Relaxed surfaces of SrCu5P3 (Cmcm)

Miller indices refer to the conventional cell with roughly a = 3.8 Å, b = 12.2 Å, c = 11.9 Å. A slab's termination, or an adsorbate's site, needn't be the most stable one. Unless it was free, the lattice is the bulk crystal's, which may come from another functional.

A (113) slab with C added as an adsorbate (1 C, 60 Cu, 36 P and 12 Sr atoms), relaxed in RPBE with the first 67 atoms held:
109
Lattice="6.472 0 0 0.4586 32.6806 0 0 0 23.5426" pbc="T T F"
Cu 5.334 1.575 6.74
Cu 6.304 4.022 6.692
P 4.397 32.485 6.717
P 0.9 16.249 6.903
Cu 2.251 18.082 6.904
P 2.967 12.639 7.046
P 6.437 28.856 6.977
Sr 1.344 31.785 7.284
Sr 4.29 15.593 7.453
Cu 4.683 30.266 7.502
P 0.927 2.262 7.553
Cu 1.2 14.022 7.624
P 4.405 3.866 7.809
Cu 2.15 4.298 7.782
Cu 1.117 11.41 7.82
P 1.481 20.142 7.814
Cu 4.569 27.678 7.822
P 4.256 18.778 7.871
Cu 5.708 20.628 7.943
Cu 2.137 28.679 7.944
Cu 3.068 1.667 8.017
Sr 4.636 7.061 8.029
Cu 5.146 12.434 7.985
Sr 1.616 23.34 8.041
Cu 0.412 26.814 8.128
Cu 1.107 8.627 8.222
P 5.683 10.07 8.181
Cu 3.435 10.558 8.181
Cu 6.446 18.101 8.193
Cu 4.596 24.927 8.232
P 2.663 26.329 8.251
P 1.409 6.367 8.632
P 4.906 22.682 8.692
Cu 3.428 20.73 9.053
Cu 4.604 32.213 9.086
Cu 5.314 2.051 9.217
Cu 6.418 4.412 9.223
Cu 1.07 15.912 9.278
Cu 2.234 18.392 9.421
P 3.233 30.129 9.423
P 6.192 13.848 9.535
P 1.905 10.178 9.92
P 5.374 26.508 9.914
Cu 1.205 2.076 10.077
Cu 6.23 11.389 10.218
Cu 3.289 27.801 10.249
Sr 6.449 29.486 10.205
Sr 2.998 13.157 10.278
Cu 4.598 18.388 10.296
P 6.635 32.662 10.335
Cu 2.376 7.799 10.364
Cu 5.807 24.116 10.443
P 3.351 1.328 10.529
Cu 6.472 8.84 10.521
P 3.121 16.352 10.513
Cu 3.465 25.18 10.521
Cu 1.123 26.245 10.599
Cu 4.096 9.881 10.679
P 0.296 17.698 10.708
Cu 2.333 31.973 10.747
Sr 3.474 4.523 10.764
Cu 0.242 6.291 10.825
Sr 0.481 20.875 10.838
Cu 3.642 22.56 10.794
Cu 5.267 15.603 10.965
P 4.567 7.501 11.123
P 1.557 23.852 11.129
P 0.442 3.921 11.472
P 3.695 20.225 11.618
Cu 4.612 31.874 11.616
Cu 6.521 13.274 11.817
Cu 1.159 15.632 11.824
Cu 5.26 1.539 11.976
Cu 2.327 18.146 11.955
Cu 3.496 29.541 12.119
P 5.073 11.297 12.406
P 2.057 27.587 12.392
Cu 6.909 31.874 12.567
Cu 3.011 7.516 12.818
P 4.287 23.994 12.79
Cu 2.352 25.363 12.837
Cu 5.399 9.031 12.851
Cu 6.533 23.527 12.918
Sr 1.82 10.66 13.036
Cu 3.413 16.015 13.015
Sr 5.333 26.953 13.006
Cu 1.366 5.382 13.09
Cu 4.805 21.657 13.101
Cu 5.527 3.721 13.191
Cu 5.282 6.292 13.164
P 2.072 13.832 13.243
Cu 2.37 22.658 13.225
Cu 1.207 29.547 13.191
P 2.618 31.481 13.177
Sr 1.917 1.852 13.32
P 0.807 7.651 13.253
Cu 4.321 13.361 13.259
P 5.455 30.181 13.332
P 5.547 15.402 13.485
Cu 2.254 20.08 13.547
Sr 5.594 18.555 13.748
P 0.501 21.485 14.072
Cu 4.659 32.291 14.092
P 3.521 4.897 14.205
Cu 6.636 13.639 14.348
Cu 1.153 16.077 14.302
P 2.533 17.864 14.323
P 4.892 1.783 14.497
C 4.04 3.278 14.451

A (113) slab with C added as an adsorbate (1 C, 60 Cu, 36 P and 12 Sr atoms), relaxed in RPBE with the first 67 atoms held:
109
Lattice="6.472 0 0 0.4586 32.6806 0 0 0 23.5426" pbc="T T F"
Cu 5.334 1.575 6.74
Cu 6.304 4.022 6.692
P 4.397 32.485 6.717
P 0.9 16.249 6.903
Cu 2.251 18.082 6.904
P 2.967 12.639 7.046
P 6.437 28.856 6.977
Sr 1.344 31.785 7.284
Sr 4.29 15.593 7.453
Cu 4.683 30.266 7.502
P 0.927 2.262 7.553
Cu 1.2 14.022 7.624
P 4.405 3.866 7.809
Cu 2.15 4.298 7.782
Cu 1.117 11.41 7.82
P 1.481 20.142 7.814
Cu 4.569 27.678 7.822
P 4.256 18.778 7.871
Cu 5.708 20.628 7.943
Cu 2.137 28.679 7.944
Cu 3.068 1.667 8.017
Sr 4.636 7.061 8.029
Cu 5.146 12.434 7.985
Sr 1.616 23.34 8.041
Cu 0.412 26.814 8.128
Cu 1.107 8.627 8.222
P 5.683 10.07 8.181
Cu 3.435 10.558 8.181
Cu 6.446 18.101 8.193
Cu 4.596 24.927 8.232
P 2.663 26.329 8.251
P 1.409 6.367 8.632
P 4.906 22.682 8.692
Cu 3.428 20.73 9.053
Cu 4.604 32.213 9.086
Cu 5.314 2.051 9.217
Cu 6.418 4.412 9.223
Cu 1.07 15.912 9.278
Cu 2.234 18.392 9.421
P 3.233 30.129 9.423
P 6.192 13.848 9.535
P 1.905 10.178 9.92
P 5.374 26.508 9.914
Cu 1.205 2.076 10.077
Cu 6.23 11.389 10.218
Cu 3.289 27.801 10.249
Sr 6.449 29.486 10.205
Sr 2.998 13.157 10.278
Cu 4.598 18.388 10.296
P 6.635 32.662 10.335
Cu 2.376 7.799 10.364
Cu 5.807 24.116 10.443
P 3.351 1.328 10.529
Cu 6.472 8.84 10.521
P 3.121 16.352 10.513
Cu 3.465 25.18 10.521
Cu 1.123 26.245 10.599
Cu 4.096 9.881 10.679
P 0.296 17.698 10.708
Cu 2.333 31.973 10.747
Sr 3.474 4.523 10.764
Cu 0.242 6.291 10.825
Sr 0.481 20.875 10.838
Cu 3.642 22.56 10.794
Cu 5.267 15.603 10.965
P 4.567 7.501 11.123
P 1.557 23.852 11.129
P 0.279 3.834 11.507
P 3.754 20.245 11.583
Cu 4.698 31.979 11.624
Cu 5.404 1.772 11.766
Cu 6.53 13.272 11.814
Cu 1.16 15.624 11.836
Cu 2.305 18.131 11.982
Cu 3.501 29.646 11.982
P 2.015 27.702 12.343
P 5.071 11.303 12.416
Cu 5.368 9.045 12.823
P 4.231 24.095 12.847
Cu 2.313 25.47 12.801
Cu 3.039 7.123 12.859
P 0.793 7.607 12.861
Cu 6.477 23.614 12.917
Cu 0.483 32.266 12.856
Sr 1.842 10.611 13.009
Cu 3.455 15.987 12.971
Sr 5.308 27.042 12.999
Cu 1.33 5.244 13.058
Cu 4.793 21.74 13.08
Cu 1.221 29.75 13.096
Cu 5.357 6.271 13.22
P 2.082 13.812 13.248
Cu 2.31 22.666 13.214
P 5.444 30.234 13.229
P 2.673 31.596 13.176
Cu 4.332 13.362 13.261
Cu 5.274 3.662 13.418
P 5.588 15.382 13.487
Sr 2.18 2.091 13.591
Cu 2.658 19.989 13.629
Sr 5.688 18.488 13.687
C 6.67 21.742 13.714
P 3.508 5.043 13.999
P 5.573 1.437 14.143
Cu 4.677 32.289 14.143
Cu 6.643 13.585 14.346
Cu 1.213 16.001 14.331
P 2.612 17.782 14.347
P 1.301 21.341 14.923

A (113) slab (60 Cu, 36 P and 12 Sr atoms), relaxed in RPBE with the first 67 atoms held:
108
Lattice="6.472 0 0 0.4586 32.6806 0 0 0 23.5426" pbc="T T F"
Cu 5.334 1.575 6.74
Cu 6.304 4.022 6.692
P 4.397 32.485 6.717
P 0.9 16.249 6.903
Cu 2.251 18.082 6.904
P 2.967 12.639 7.046
P 6.437 28.856 6.977
Sr 1.344 31.785 7.284
Sr 4.29 15.593 7.453
Cu 4.683 30.266 7.502
P 0.927 2.262 7.553
Cu 1.2 14.022 7.624
P 4.405 3.866 7.809
Cu 2.15 4.298 7.782
Cu 1.117 11.41 7.82
P 1.481 20.142 7.814
Cu 4.569 27.678 7.822
P 4.256 18.778 7.871
Cu 5.708 20.628 7.943
Cu 2.137 28.679 7.944
Cu 3.068 1.667 8.017
Sr 4.636 7.061 8.029
Cu 5.146 12.434 7.985
Sr 1.616 23.34 8.041
Cu 0.412 26.814 8.128
Cu 1.107 8.627 8.222
P 5.683 10.07 8.181
Cu 3.435 10.558 8.181
Cu 6.446 18.101 8.193
Cu 4.596 24.927 8.232
P 2.663 26.329 8.251
P 1.409 6.367 8.632
P 4.906 22.682 8.692
Cu 3.428 20.73 9.053
Cu 4.604 32.213 9.086
Cu 5.314 2.051 9.217
Cu 6.418 4.412 9.223
Cu 1.07 15.912 9.278
Cu 2.234 18.392 9.421
P 3.233 30.129 9.423
P 6.192 13.848 9.535
P 1.905 10.178 9.92
P 5.374 26.508 9.914
Cu 1.205 2.076 10.077
Cu 6.23 11.389 10.218
Cu 3.289 27.801 10.249
Sr 6.449 29.486 10.205
Sr 2.998 13.157 10.278
Cu 4.598 18.388 10.296
P 6.635 32.662 10.335
Cu 2.376 7.799 10.364
Cu 5.807 24.116 10.443
P 3.351 1.328 10.529
Cu 6.472 8.84 10.521
P 3.121 16.352 10.513
Cu 3.465 25.18 10.521
Cu 1.123 26.245 10.599
Cu 4.096 9.881 10.679
P 0.296 17.698 10.708
Cu 2.333 31.973 10.747
Sr 3.474 4.523 10.764
Cu 0.242 6.291 10.825
Sr 0.481 20.875 10.838
Cu 3.642 22.56 10.794
Cu 5.267 15.603 10.965
P 4.567 7.501 11.123
P 1.557 23.852 11.129
P 0.278 3.834 11.509
P 3.698 20.233 11.62
Cu 4.698 31.973 11.624
Cu 5.404 1.769 11.768
Cu 6.526 13.269 11.82
Cu 1.16 15.629 11.825
Cu 2.322 18.15 11.957
Cu 3.498 29.63 11.994
P 5.065 11.311 12.411
P 2.023 27.68 12.352
Cu 5.365 9.049 12.823
P 4.271 24.037 12.79
Cu 2.335 25.436 12.811
Cu 3.041 7.126 12.86
P 0.794 7.607 12.861
Cu 6.518 23.552 12.914
Cu 0.482 32.246 12.856
Sr 1.835 10.622 13.012
Cu 3.407 16.018 13.022
Sr 5.315 27.025 13.004
Cu 1.33 5.244 13.057
Cu 4.797 21.683 13.097
Cu 1.223 29.736 13.107
Cu 5.356 6.268 13.218
P 2.071 13.82 13.236
Cu 2.363 22.688 13.218
P 5.445 30.218 13.231
P 2.681 31.586 13.168
Cu 4.323 13.38 13.259
Cu 5.269 3.654 13.427
P 5.546 15.418 13.487
Cu 2.249 20.099 13.541
Sr 2.179 2.08 13.588
Sr 5.586 18.579 13.758
P 3.508 5.043 13.998
P 5.581 1.432 14.145
P 0.498 21.509 14.063
Cu 4.686 32.283 14.142
Cu 6.641 13.659 14.349
Cu 1.14 16.109 14.3
P 2.537 17.879 14.323

A (010) slab with H added as an adsorbate (40 Cu, 1 H, 24 P and 8 Sr atoms), relaxed in RPBE with the first 38 atoms held:
73
Lattice="7.7335 0 0 0 12.0186 0 0 0 27.753" pbc="T T F"
Cu 0 6.008 6.832
Cu 3.867 6.008 6.832
Cu 1.933 4.358 7.459
Cu 5.8 4.358 7.459
Cu 1.933 1.832 7.556
Cu 5.8 1.832 7.556
P 1.933 6.726 7.648
P 5.8 6.726 7.648
P 0 3.048 7.936
P 3.867 3.048 7.936
P 1.933 11.558 7.91
P 5.8 11.558 7.91
Sr 0 9.146 8.466
Sr 3.867 9.146 8.466
Cu 0 0.61 8.705
Cu 3.867 0.61 8.705
Cu 0 5.074 9.108
Cu 3.867 5.074 9.108
Cu 1.933 6.759 10.028
Cu 5.8 6.759 10.028
Cu 1.933 11.262 10.229
Cu 5.8 11.262 10.229
Sr 1.933 2.937 10.776
Sr 5.8 2.937 10.776
P 1.933 8.964 11.059
P 5.8 8.964 11.059
P 0 0.527 11.17
P 3.867 0.527 11.17
P 0 5.4 11.303
P 3.867 5.4 11.303
Cu 0 7.709 11.818
Cu 3.867 7.709 11.818
Cu 0 10.222 11.853
Cu 3.867 10.222 11.853
Cu 1.933 6.028 12.599
Cu 5.8 6.028 12.599
Cu 1.933 0.019 12.654
Cu 5.8 0.019 12.654
Cu 3.876 1.698 13.415
Cu 7.724 1.698 13.415
Cu 3.878 4.22 13.39
Cu 7.722 4.22 13.391
P 0.001 11.41 13.954
P 3.866 11.41 13.954
P 0.012 6.551 14.099
P 3.855 6.551 14.097
P 1.933 2.917 14.157
P 5.8 2.962 14.178
Sr 5.8 8.948 14.476
Sr 1.934 8.971 14.454
Cu 1.934 5.15 14.992
Cu 5.8 5.293 15.041
Cu 1.933 0.715 15.229
Cu 5.801 0.727 15.197
Cu 3.89 11.098 16.154
Cu 7.709 11.096 16.153
Cu 3.92 6.682 16.562
Cu 7.679 6.681 16.565
Sr 3.905 3.092 16.696
Sr 7.695 3.093 16.696
P 1.934 5.696 17.234
P 3.878 9.079 17.309
P 7.721 9.08 17.314
P 5.799 5.534 17.38
P 5.8 0.732 17.584
P 1.932 0.789 17.623
Cu 1.933 7.933 17.737
Cu 5.799 7.855 17.762
Cu 1.934 10.438 17.785
Cu 5.799 10.396 17.812
H 1.937 4.717 18.308
Cu 0.002 0.056 18.418
Cu 3.864 0.061 18.418

A (010) slab with H added as an adsorbate (40 Cu, 1 H, 24 P and 8 Sr atoms), relaxed in RPBE with the first 38 atoms held:
73
Lattice="7.7335 0 0 0 12.0186 0 0 0 27.753" pbc="T T F"
Cu 0 6.008 6.832
Cu 3.867 6.008 6.832
Cu 1.933 4.358 7.459
Cu 5.8 4.358 7.459
Cu 1.933 1.832 7.556
Cu 5.8 1.832 7.556
P 1.933 6.726 7.648
P 5.8 6.726 7.648
P 0 3.048 7.936
P 3.867 3.048 7.936
P 1.933 11.558 7.91
P 5.8 11.558 7.91
Sr 0 9.146 8.466
Sr 3.867 9.146 8.466
Cu 0 0.61 8.705
Cu 3.867 0.61 8.705
Cu 0 5.074 9.108
Cu 3.867 5.074 9.108
Cu 1.933 6.759 10.028
Cu 5.8 6.759 10.028
Cu 1.933 11.262 10.229
Cu 5.8 11.262 10.229
Sr 1.933 2.937 10.776
Sr 5.8 2.937 10.776
P 1.933 8.964 11.059
P 5.8 8.964 11.059
P 0 0.527 11.17
P 3.867 0.527 11.17
P 0 5.4 11.303
P 3.867 5.4 11.303
Cu 0 7.709 11.818
Cu 3.867 7.709 11.818
Cu 0 10.222 11.853
Cu 3.867 10.222 11.853
Cu 1.933 6.028 12.599
Cu 5.8 6.028 12.599
Cu 1.933 0.019 12.654
Cu 5.8 0.019 12.654
Cu 3.867 1.732 13.36
Cu 0 4.208 13.413
Cu 3.867 4.239 13.4
Cu 0 1.663 13.509
P 0 11.336 13.954
P 3.867 11.427 13.97
P 0 6.573 14.104
P 3.867 6.565 14.08
P 1.951 2.981 14.19
P 5.783 2.981 14.19
Sr 1.968 8.967 14.431
Sr 5.766 8.967 14.431
Cu 1.956 5.271 15.033
Cu 5.777 5.271 15.033
Cu 2.164 0.844 15.221
Cu 5.57 0.844 15.221
Cu 0 11.872 16.108
Cu 3.867 11.051 16.175
Cu 0 6.377 16.507
Cu 3.867 6.695 16.534
Sr 0 3.127 16.783
Sr 3.867 3.198 16.822
P 3.867 8.985 17.227
P 1.965 5.563 17.376
P 5.769 5.563 17.376
P 1.817 0.668 17.609
P 5.917 0.668 17.609
Cu 1.824 7.838 17.74
Cu 5.91 7.838 17.74
Cu 2.067 10.323 17.928
Cu 5.666 10.323 17.928
Cu 3.867 0.191 18.324
P 0 9.157 18.489
Cu 0 11.539 18.534
H 0 8.695 19.845

A (113) slab with H added as an adsorbate (80 Cu, 1 H, 48 P and 16 Sr atoms), relaxed in RPBE with the first 75 atoms held:
145
Lattice="6.472 0 0 0.4586 32.6806 0 0 0 26.2569" pbc="T T F"
P 4.467 32.504 6.649
Cu 5.488 1.51 6.719
Cu 6.297 3.994 6.667
P 0.955 16.259 6.822
Cu 2.321 18.088 6.857
P 6.462 28.887 6.971
P 2.967 12.644 7.055
Sr 1.434 31.812 7.293
Sr 4.333 15.612 7.446
Cu 4.763 30.331 7.525
Cu 3.162 1.831 7.624
P 0.955 2.294 7.622
Cu 1.237 14.059 7.599
P 4.402 3.933 7.797
Cu 2.153 4.337 7.764
P 4.287 18.769 7.833
P 1.493 20.163 7.763
Cu 4.602 27.704 7.8
Cu 1.114 11.44 7.869
Cu 6.499 18.161 7.94
Cu 5.713 20.626 7.923
Cu 2.165 28.696 7.937
Cu 5.149 12.457 8.012
Sr 4.571 7.084 8.081
Cu 3.441 10.584 8.135
Sr 1.577 23.341 8.067
Cu 0.447 26.833 8.093
P 2.682 26.322 8.197
Cu 1.071 8.602 8.286
P 5.667 10.063 8.259
Cu 4.564 24.877 8.27
P 1.382 6.354 8.679
P 4.899 22.646 8.723
Cu 3.427 20.692 9.043
Cu 4.578 32.329 9.058
Cu 5.198 2.053 9.216
Cu 6.425 4.332 9.201
Cu 1.086 15.981 9.221
Cu 2.211 18.394 9.383
P 3.257 30.176 9.382
P 6.238 13.884 9.496
P 5.394 26.477 9.839
P 1.927 10.173 9.875
Cu 1.128 1.997 10.105
Cu 6.344 11.473 10.234
Cu 4.602 18.33 10.23
Cu 3.324 27.753 10.155
Sr 6.506 29.508 10.222
Sr 3.012 13.204 10.318
P 6.605 32.673 10.433
Cu 2.282 7.747 10.532
P 3.342 1.337 10.581
Cu 6.449 8.877 10.615
Cu 4.137 9.877 10.59
P 3.126 16.352 10.57
Cu 5.744 24.053 10.552
Cu 3.437 25.175 10.589
Cu 1.124 26.189 10.574
P 0.34 17.69 10.712
Cu 2.35 32.007 10.682
Sr 3.423 4.541 10.774
Cu 0.136 6.207 10.796
Sr 0.457 20.867 10.827
Cu 3.589 22.489 10.793
Cu 5.337 15.668 10.865
P 4.5 7.484 11.146
P 1.503 23.809 11.142
P 0.293 3.822 11.504
P 3.739 20.181 11.554
Cu 5.425 1.828 11.845
Cu 3.363 29.679 11.77
Cu 4.619 32.105 11.806
Cu 6.364 13.352 11.912
Cu 1.156 15.756 11.951
Cu 2.412 18.182 11.987
P 5.029 11.354 12.25
P 2.038 27.68 12.202
P 0.823 7.684 12.614
P 4.271 24.049 12.611
Sr 5.322 26.993 12.929
Cu 6.905 32.195 12.89
Cu 5.187 8.962 12.963
Sr 1.9 10.629 12.979
Cu 2.185 25.367 12.959
P 5.44 30.171 13.046
Cu 1.208 5.288 13.149
Cu 5.353 6.288 13.137
Cu 3.43 15.854 13.063
Cu 3.041 7.41 13.223
P 1.982 13.836 13.17
Cu 4.653 21.67 13.182
Cu 2.339 22.68 13.169
Cu 6.504 23.801 13.196
P 2.652 31.51 13.185
P 5.643 15.184 13.322
Sr 2.284 1.977 13.407
Sr 5.739 18.348 13.529
Cu 1.183 29.536 13.533
Cu 5.463 3.707 13.554
Cu 2.454 20.103 13.601
Cu 4.193 13.175 13.651
P 3.404 4.991 13.885
P 0.381 21.376 13.916
P 5.561 1.312 14.262
P 2.52 17.679 14.372
Cu 3.583 29.453 14.38
Cu 5.367 10.847 14.549
Cu 6.602 13.115 14.529
Cu 4.684 31.874 14.546
Cu 1.204 15.525 14.69
Cu 2.34 27.162 14.699
P 0.873 25.202 15.029
P 3.94 8.822 15.074
Cu 4.273 6.579 15.464
Cu 1.211 22.974 15.486
Cu 1.884 4.623 15.631
P 6.135 5.127 15.625
P 3.094 21.532 15.551
Sr 0.763 8.092 15.676
Cu 5.327 21.016 15.66
Sr 4.196 24.511 15.684
Cu 0.144 2.745 15.778
Cu 3.612 19.152 15.822
Cu 6.524 27.207 15.84
Cu 4.232 3.767 15.938
P 1.47 29.061 15.925
Cu 5.727 29.654 15.892
Cu 3.161 10.834 15.985
P 0.916 11.252 15.968
Cu 1.174 20.147 15.95
P 4.27 27.675 15.997
P 4.37 12.869 16.129
Cu 2.172 13.352 16.117
Cu 4.153 1.095 16.2
Cu 1.019 17.52 16.231
Sr 1.41 32.166 16.22
Sr 4.355 16.032 16.452
P 2.378 2.511 16.683
P 5.787 18.962 16.78
Cu 3.422 29.742 16.917
P 4.794 31.569 16.948
Cu 6.321 13.637 17.025
Cu 5.485 11.156 17.086
P 1.309 15.346 17.101
H 2.236 2.7 18.09

A (113) slab with H added as an adsorbate (80 Cu, 1 H, 48 P and 16 Sr atoms), relaxed in RPBE with the first 75 atoms held:
145
Lattice="6.472 0 0 0.4586 32.6806 0 0 0 26.2569" pbc="T T F"
P 4.467 32.504 6.649
Cu 5.488 1.51 6.719
Cu 6.297 3.994 6.667
P 0.955 16.259 6.822
Cu 2.321 18.088 6.857
P 6.462 28.887 6.971
P 2.967 12.644 7.055
Sr 1.434 31.812 7.293
Sr 4.333 15.612 7.446
Cu 4.763 30.331 7.525
Cu 3.162 1.831 7.624
P 0.955 2.294 7.622
Cu 1.237 14.059 7.599
P 4.402 3.933 7.797
Cu 2.153 4.337 7.764
P 4.287 18.769 7.833
P 1.493 20.163 7.763
Cu 4.602 27.704 7.8
Cu 1.114 11.44 7.869
Cu 6.499 18.161 7.94
Cu 5.713 20.626 7.923
Cu 2.165 28.696 7.937
Cu 5.149 12.457 8.012
Sr 4.571 7.084 8.081
Cu 3.441 10.584 8.135
Sr 1.577 23.341 8.067
Cu 0.447 26.833 8.093
P 2.682 26.322 8.197
Cu 1.071 8.602 8.286
P 5.667 10.063 8.259
Cu 4.564 24.877 8.27
P 1.382 6.354 8.679
P 4.899 22.646 8.723
Cu 3.427 20.692 9.043
Cu 4.578 32.329 9.058
Cu 5.198 2.053 9.216
Cu 6.425 4.332 9.201
Cu 1.086 15.981 9.221
Cu 2.211 18.394 9.383
P 3.257 30.176 9.382
P 6.238 13.884 9.496
P 5.394 26.477 9.839
P 1.927 10.173 9.875
Cu 1.128 1.997 10.105
Cu 6.344 11.473 10.234
Cu 4.602 18.33 10.23
Cu 3.324 27.753 10.155
Sr 6.506 29.508 10.222
Sr 3.012 13.204 10.318
P 6.605 32.673 10.433
Cu 2.282 7.747 10.532
P 3.342 1.337 10.581
Cu 6.449 8.877 10.615
Cu 4.137 9.877 10.59
P 3.126 16.352 10.57
Cu 5.744 24.053 10.552
Cu 3.437 25.175 10.589
Cu 1.124 26.189 10.574
P 0.34 17.69 10.712
Cu 2.35 32.007 10.682
Sr 3.423 4.541 10.774
Cu 0.136 6.207 10.796
Sr 0.457 20.867 10.827
Cu 3.589 22.489 10.793
Cu 5.337 15.668 10.865
P 4.5 7.484 11.146
P 1.503 23.809 11.142
P 0.293 3.822 11.504
P 3.739 20.181 11.554
Cu 5.425 1.828 11.845
Cu 3.363 29.679 11.77
Cu 4.619 32.105 11.806
Cu 6.364 13.352 11.912
Cu 1.156 15.756 11.951
Cu 2.412 18.182 11.987
P 5.026 11.357 12.25
P 2.041 27.674 12.203
P 0.815 7.697 12.61
P 4.268 24.042 12.609
Sr 5.312 26.981 12.93
Cu 0.471 32.192 12.855
Cu 5.182 8.977 12.961
Sr 1.897 10.639 12.981
Cu 2.179 25.358 12.955
Cu 5.336 6.306 13.144
Cu 3.429 15.853 13.066
P 5.433 30.149 13.068
Cu 1.174 5.306 13.166
Cu 3.034 7.436 13.22
P 1.982 13.839 13.17
Cu 4.652 21.669 13.182
Cu 2.335 22.676 13.167
Cu 6.499 23.791 13.202
P 2.675 31.508 13.224
P 5.644 15.185 13.322
Sr 2.274 2.002 13.408
Cu 5.433 3.712 13.519
Sr 5.739 18.347 13.53
Cu 1.16 29.516 13.523
Cu 4.196 13.182 13.649
Cu 2.456 20.101 13.605
P 3.381 5.013 13.887
P 0.379 21.37 13.915
P 5.572 1.312 14.25
P 2.519 17.678 14.373
Cu 3.527 29.452 14.382
Cu 6.606 13.118 14.534
Cu 4.81 31.916 14.503
Cu 5.359 10.855 14.554
Cu 1.205 15.523 14.695
Cu 2.32 27.141 14.705
P 0.869 25.188 15.033
P 3.932 8.828 15.077
P 6.109 5.112 15.492
Cu 4.244 6.581 15.471
Cu 1.21 22.961 15.49
Cu 1.863 4.586 15.614
P 3.094 21.521 15.561
Sr 0.744 8.096 15.67
Cu 5.328 21.01 15.661
Sr 4.193 24.487 15.679
Cu 0.149 2.725 15.756
Cu 3.611 19.148 15.825
Cu 6.521 27.198 15.846
Cu 5.7 29.648 15.774
Cu 4.188 3.746 15.899
P 1.458 29.063 15.924
Cu 3.157 10.837 15.993
P 0.911 11.248 15.97
Cu 1.173 20.143 15.959
P 4.269 27.639 15.977
Cu 4.017 1.126 16.082
P 4.365 12.872 16.127
Cu 2.163 13.342 16.145
Cu 1.017 17.518 16.233
Sr 1.492 32.208 16.169
Sr 4.348 16.033 16.453
P 2.324 2.522 16.699
P 5.785 18.958 16.786
P 4.666 31.495 16.911
Cu 6.307 13.647 17.03
Cu 3.408 29.596 16.979
Cu 5.483 11.165 17.093
P 1.305 15.346 17.106
H 5.533 31.864 18.006

A (130) slab with H added as an adsorbate (40 Cu, 1 H, 24 P and 8 Sr atoms), relaxed in RPBE with the first 37 atoms held:
73
Lattice="8.4729 0 0 0 12.0186 0 0 0 27.4429" pbc="T T F"
P 1.084 9.014 6.458
Sr 4.36 9.014 7.029
Cu 1.61 6.978 7.383
Cu 1.61 11.05 7.383
Cu 7.76 7.809 7.509
Cu 7.76 10.219 7.509
P 8.082 0.428 7.789
P 8.082 5.581 7.789
Cu 5.827 0.056 8.284
Cu 5.827 5.954 8.284
P 3.529 6.497 8.537
P 3.529 11.531 8.537
Cu 1.485 0.862 9.119
Cu 1.485 5.147 9.119
P 6.787 9.014 9.309
Cu 4.004 1.72 9.399
Sr 7.44 3.005 9.411
Cu 4.004 4.289 9.399
Sr 1.751 9.014 9.844
P 2.122 3.005 9.861
Cu 7.555 6.774 9.95
Cu 7.555 11.254 9.95
Cu 4.929 7.751 10.195
Cu 4.929 10.277 10.195
P 5.592 0.521 10.686
P 5.592 5.489 10.686
Cu 3.101 6.077 11.021
Cu 3.101 11.95 11.021
P 0.784 6.572 11.521
P 0.784 11.456 11.521
Cu 1.43 1.757 11.857
Cu 1.43 4.253 11.857
Cu 7.347 0.796 12.188
Cu 7.347 5.213 12.188
P 4.196 9.014 12.153
Sr 4.722 3.005 12.408
Sr 7.461 9.014 12.535
P 7.99 3.005 12.787
Cu 4.836 6.807 12.765
Cu 4.836 11.221 12.765
Cu 2.28 7.768 13.089
Cu 2.28 10.26 13.089
P 2.926 0.563 13.428
P 2.926 5.446 13.428
Cu 0.608 0.072 13.923
Cu 0.608 5.938 13.923
P 6.593 6.53 14.262
P 6.593 11.498 14.262
Cu 7.231 1.741 14.73
Cu 7.231 4.268 14.73
Cu 4.607 0.76 15.018
Cu 4.607 5.25 15.018
Sr 1.931 3.005 15.055
P 1.617 9.014 15.102
Cu 8.207 7.725 15.545
Sr 4.761 9.014 15.539
Cu 8.207 10.303 15.545
P 5.373 3.005 15.608
Cu 2.268 6.833 15.791
Cu 2.268 11.194 15.791
P 0.205 0.501 16.406
P 0.205 5.508 16.406
Cu 6.379 6.056 16.665
Cu 6.379 11.972 16.665
P 4.131 6.461 17.196
P 4.131 11.567 17.196
Cu 4.486 1.781 17.459
Cu 4.486 4.228 17.459
Cu 2.136 0.917 17.609
Cu 2.136 5.092 17.609
Sr 7.743 3.005 17.848
P 2.668 3.005 18.453
H 2.801 3.005 19.877

A (130) slab with H added as an adsorbate (40 Cu, 1 H, 24 P and 8 Sr atoms), relaxed in RPBE with the first 37 atoms held:
73
Lattice="8.4729 0 0 0 12.0186 0 0 0 27.4429" pbc="T T F"
P 1.084 9.014 6.458
Sr 4.36 9.014 7.029
Cu 1.61 6.978 7.383
Cu 1.61 11.05 7.383
Cu 7.76 7.809 7.509
Cu 7.76 10.219 7.509
P 8.082 0.428 7.789
P 8.082 5.581 7.789
Cu 5.827 0.056 8.284
Cu 5.827 5.954 8.284
P 3.529 6.497 8.537
P 3.529 11.531 8.537
Cu 1.485 0.862 9.119
Cu 1.485 5.147 9.119
P 6.787 9.014 9.309
Cu 4.004 1.72 9.399
Sr 7.44 3.005 9.411
Cu 4.004 4.289 9.399
Sr 1.751 9.014 9.844
P 2.122 3.005 9.861
Cu 7.555 6.774 9.95
Cu 7.555 11.254 9.95
Cu 4.929 7.751 10.195
Cu 4.929 10.277 10.195
P 5.592 0.521 10.686
P 5.592 5.489 10.686
Cu 3.101 6.077 11.021
Cu 3.101 11.95 11.021
P 0.784 6.572 11.521
P 0.784 11.456 11.521
Cu 1.43 1.757 11.857
Cu 1.43 4.253 11.857
Cu 7.347 0.796 12.188
Cu 7.347 5.213 12.188
P 4.196 9.014 12.153
Sr 4.722 3.005 12.408
Sr 7.461 9.014 12.535
Cu 4.839 6.792 12.743
Cu 4.839 11.236 12.743
P 7.982 3.005 12.769
Cu 2.299 7.766 13.052
Cu 2.299 10.262 13.052
P 2.894 0.554 13.425
P 2.894 5.455 13.425
Cu 0.568 6.041 13.965
Cu 0.568 11.987 13.965
P 6.592 6.515 14.244
P 6.592 11.513 14.244
Cu 7.24 1.745 14.732
Cu 7.24 4.264 14.732
Cu 4.616 0.764 14.974
Cu 4.616 5.245 14.974
P 1.561 9.014 14.995
Sr 1.935 3.005 15.083
P 5.388 3.005 15.628
Sr 4.772 9.014 15.555
Cu 8.077 7.767 15.752
Cu 8.077 10.261 15.752
Cu 2.154 6.946 15.881
Cu 2.154 11.082 15.881
P 0.159 0.486 16.401
P 0.159 5.523 16.401
H 7.262 9.014 16.517
Cu 6.318 6.027 16.67
Cu 6.318 12.001 16.67
P 4.059 6.427 17.135
P 4.059 11.601 17.135
Cu 4.408 1.802 17.422
Cu 4.408 4.207 17.422
Cu 2.084 0.966 17.541
Cu 2.084 5.044 17.541
Sr 7.808 3.005 17.91
P 2.607 3.005 18.465
